Relaxed surfaces of TiO7P2 (Fdd2)

Miller indices refer to the conventional cell with roughly a = 15.5 Å, b = 15.5 Å, c = 4.2 Å. A slab's termination, or an adsorbate's site, needn't be the most stable one. Unless it was free, the lattice is the bulk crystal's, which may come from another functional.

A (010) slab (28 O, 8 P and 4 Ti atoms), relaxed in r2SCAN+rVV10:
40
Lattice="4.0864 0 0 2.0432 7.8287 0 0 0 30.523" pbc="T T F"
O 2.255 7.145 7.294
P 5.646 7.009 8.554
O 2.525 0.362 8.773
O 4.955 5.708 8.955
O 2.934 3.865 9.326
Ti 1.297 3.926 9.542
O 0.868 2.002 9.576
P 1.503 0.677 9.921
O 2.496 7.334 9.861
O 2.134 0.622 11.279
O 1.257 4.286 11.431
P 4.615 4.655 12.681
O 3.979 5.992 12.751
O 3.561 3.501 12.91
Ti 2.336 0.107 13.167
O 3.988 0.106 13.191
O 1.869 1.965 13.805
O 1.516 4.478 13.915
P 2.537 3.259 14.109
O 4.221 7.365 15.108
O 3.199 3.451 15.415
P 3.559 7.173 16.414
O 0.495 0.563 16.608
O 2.89 5.88 16.718
O 5.009 4.02 17.332
Ti 3.358 4.021 17.356
O 4.582 7.416 17.613
P 3.594 0.741 17.842
O 2.958 2.078 17.772
O 0.236 0.372 19.092
O 3.156 4.536 19.244
P 2.525 4.591 20.602
O 1.474 3.42 20.662
O 1.89 5.916 20.947
Ti 0.276 0.011 20.981
O 3.956 7.779 21.197
O 3.934 1.793 21.568
O 3.547 4.277 21.75
P 4.625 3.095 21.969
O 1.234 3.231 23.229

A (010) slab (28 O, 8 P and 4 Ti atoms), relaxed in r2SCAN+rVV10 with the first 15 atoms held:
40
Lattice="4.0864 0 0 2.0432 7.8287 0 0 0 29.2266" pbc="T T F"
P 4.587 4.623 12.585
O 3.553 3.432 12.785
O 3.926 5.935 12.826
Ti 2.352 0 13.292
O 4.004 0 13.292
O 1.883 1.894 13.758
O 1.51 4.396 13.799
P 2.544 3.206 13.999
O 4.244 7.347 15.228
O 3.222 3.433 15.295
P 3.565 7.12 16.524
O 0.488 0.482 16.724
O 2.905 5.809 16.765
Ti 3.374 3.914 17.231
O 5.026 3.914 17.231
O 2.225 7.234 7.343
O 2.502 3.607 8.207
P 5.615 7.055 8.596
O 2.491 0.39 8.859
O 4.929 5.732 8.942
Ti 1.137 3.898 9.391
O 3.052 3.882 9.516
O 0.849 1.985 9.765
O 2.465 7.31 9.913
P 1.482 0.641 10.041
O 1.203 4.368 11.302
O 2.137 0.504 11.372
O 2.909 2.009 17.725
O 4.576 7.342 17.738
P 3.568 0.698 17.921
O 0.213 0.418 19.187
O 3.152 4.389 19.161
P 2.512 4.473 20.512
O 1.448 3.319 20.622
O 1.891 5.824 20.83
Ti 2.31 7.743 21.037
O 3.946 7.663 21.301
O 3.962 1.686 21.673
O 3.506 4.188 21.704
P 4.658 3.033 22.05

A (100) slab (28 O, 8 P and 4 Ti atoms), relaxed in r2SCAN+rVV10:
40
Lattice="4.0864 0 0 2.0432 7.8776 0 0 0 30.4835" pbc="T T F"
O 4.797 4.599 7.287
P 1.396 4.773 8.548
O 2.467 3.588 8.805
O 2.068 6.086 8.908
O 1.942 0.035 9.459
O 4.122 1.944 9.532
Ti 2.331 7.872 9.553
P 3.516 3.265 9.919
O 4.546 4.459 9.851
O 2.947 3.309 11.311
O 5.997 7.506 11.397
O 3.244 5.8 12.738
P 2.609 7.13 12.669
O 1.599 0.426 12.916
Ti 3.425 3.829 13.163
O 5.075 3.853 13.174
O 3.313 1.931 13.822
O 5.682 7.292 13.88
P 2.634 0.645 14.102
O 2.992 4.37 15.072
O 1.971 0.431 15.412
P 3.656 4.584 16.381
O 4.66 3.353 16.604
O 4.335 5.87 16.661
Ti 4.447 7.768 17.321
O 6.097 7.792 17.309
O 2.621 4.365 17.567
O 2.222 1.861 17.746
P 1.587 3.191 17.814
O 4.975 3.567 19.087
O 3.968 7.248 19.172
O 3.525 0.52 20.632
P 4.538 7.203 20.564
Ti 1.309 3.933 20.93
O 2.963 3.974 21.025
O 5.144 5.883 20.951
O 1.046 2.147 21.576
O 3.488 7.527 21.678
P 0.375 0.834 21.936
O 3.776 0.66 23.197
